Relaxed crystal structures

Ti7NbN8 (Fm-3m), relaxed in r2SCAN:
{"group": "Fm-3m", "cell": {"a": 8.515}, "sites": [["Ti", "4a", 0, 0, 0], ["Ti", "24d", 0, 0.25, 0.25], ["Nb", "4b", 0.5, 0.5, 0.5], ["N", "8c", 0.25, 0.25, 0.25], ["N", "24e", 0.2461, 0, 0]]}

Hf4NbN4 (I4/m), relaxed in r2SCAN:
{"group": "I4/m", "cell": {"a": 7.05, "c": 4.551}, "sites": [["Hf", "8h", 0.1993, 0.398, 0], ["Nb", "2a", 0, 0, 0], ["N", "8h", 0.0992, 0.6959, 0]]}

Hf4NbN4 (I4/m), relaxed in PBEsol:
{"group": "I4/m", "cell": {"a": 7.005, "c": 4.53}, "sites": [["Hf", "8h", 0.1975, 0.397, 0], ["Nb", "2a", 0, 0, 0], ["N", "8h", 0.0991, 0.6981, 0]]}

CeNb2N4 (Cmcm), relaxed in r2SCAN:
{"group": "Cmcm", "cell": {"a": 3.18, "b": 10.233, "c": 10.409}, "sites": [["Ce", "4c", 0, 0.1166, 0.25], ["Nb", "8f", 0, 0.3728, 0.0637], ["N", "4a", 0, 0, 0], ["N", "4c", 0, 0.4349, 0.25], ["N", "8f", 0, 0.2668, 0.611]]}

CeNb2N4 (Pnma), relaxed in r2SCAN:
{"group": "Pnma", "cell": {"a": 9.625, "b": 3.132, "c": 11.243}, "sites": [["Ce", "4c", 0.7562, 0.25, 0.6574], ["Nb", "4c", 0.4202, 0.25, 0.1032], ["Nb", "4c", 0.4299, 0.25, 0.6079], ["N", "4c", 0.2091, 0.25, 0.1633], ["N", "4c", 0.12, 0.25, 0.4755], ["N", "4c", 0.5218, 0.25, 0.7808], ["N", "4c", 0.4185, 0.25, 0.4248]]}

Nb4N5 (I4/m), relaxed in r2SCAN:
{"group": "I4/m", "cell": {"a": 6.879, "c": 4.28}, "sites": [["Nb", "8h", 0.1051, 0.2837, 0], ["N", "2a", 0, 0, 0], ["N", "8h", 0.1921, 0.5927, 0]]}

La3Nb2N6 (I4/mmm), relaxed in r2SCAN:
{"group": "I4/mmm", "cell": {"a": 4.077, "c": 20.146}, "sites": [["La", "2a", 0, 0, 0], ["La", "4e", 0, 0, 0.1798], ["Nb", "4e", 0, 0, 0.3982], ["N", "4e", 0, 0, 0.3019], ["N", "8g", 0, 0.5, 0.0853]]}

CaNbN2 (I41/amd), relaxed in r2SCAN:
{"group": "I4_1/amd", "origin": 1, "cell": {"a": 4.58, "c": 9.191}, "sites": [["Nb", "4a", 0, 0, 0], ["Ca", "4b", 0, 0, 0.5], ["N", "8e", 0, 0, 0.2307]]}

YNbN2 (R-3m), relaxed in r2SCAN:
{"group": "R-3m", "cell": {"a": 3.247, "c": 16.119}, "sites": [["Y", "3a", 0, 0, 0], ["Nb", "3b", 0, 0, 0.5], ["N", "6c", 0, 0, 0.2421]]}
